Relaxed surfaces of ZnTi3N2 (P63/mmc)

Miller indices refer to the conventional cell with roughly a = 3.0 Å, c = 18.3 Å. A slab's termination, or an adsorbate's site, needn't be the most stable one. Unless it was free, the lattice is the bulk crystal's, which may come from another functional.

A (0001) slab with O added as an adsorbate (N12OTi18Zn6), relaxed in r2SCAN with the first 27 atoms held:
37
Lattice="0 5.2372 0 -4.5355 2.6186 0 0 0 30.4847" pbc="T T F"
Zn 0 0 6.173
Zn -1.512 2.619 6.173
Zn -3.024 5.237 6.173
Ti -3.024 1.746 8.278
Ti 0 1.746 8.278
Ti -1.512 4.364 8.278
N -1.512 0.873 9.337
N -3.024 3.491 9.337
N 0 3.491 9.337
Ti 0 0 10.594
Ti -1.512 2.619 10.594
Ti -3.024 5.237 10.594
N -3.024 1.746 11.852
N 0 1.746 11.852
N -1.512 4.364 11.852
Ti -1.512 0.873 12.896
Ti -3.024 3.491 12.896
Ti 0 3.491 12.896
Zn 0 0 15.088
Zn -1.512 2.619 15.088
Zn -3.024 5.237 15.088
Ti -1.512 0.873 17.28
Ti -3.024 3.491 17.28
Ti 0 3.491 17.28
N -3.024 1.746 18.325
N 0 1.746 18.325
N -1.512 4.364 18.325
Ti 0 0 19.564
Ti -1.512 2.618 19.6
Ti -3.023 5.237 19.6
N -1.515 0.875 20.835
N -3.02 3.493 20.835
N -4.535 6.106 20.835
Ti 0 1.656 21.937
Ti -3.101 1.79 21.938
Ti -1.434 4.409 21.937
O -4.535 2.618 22.989
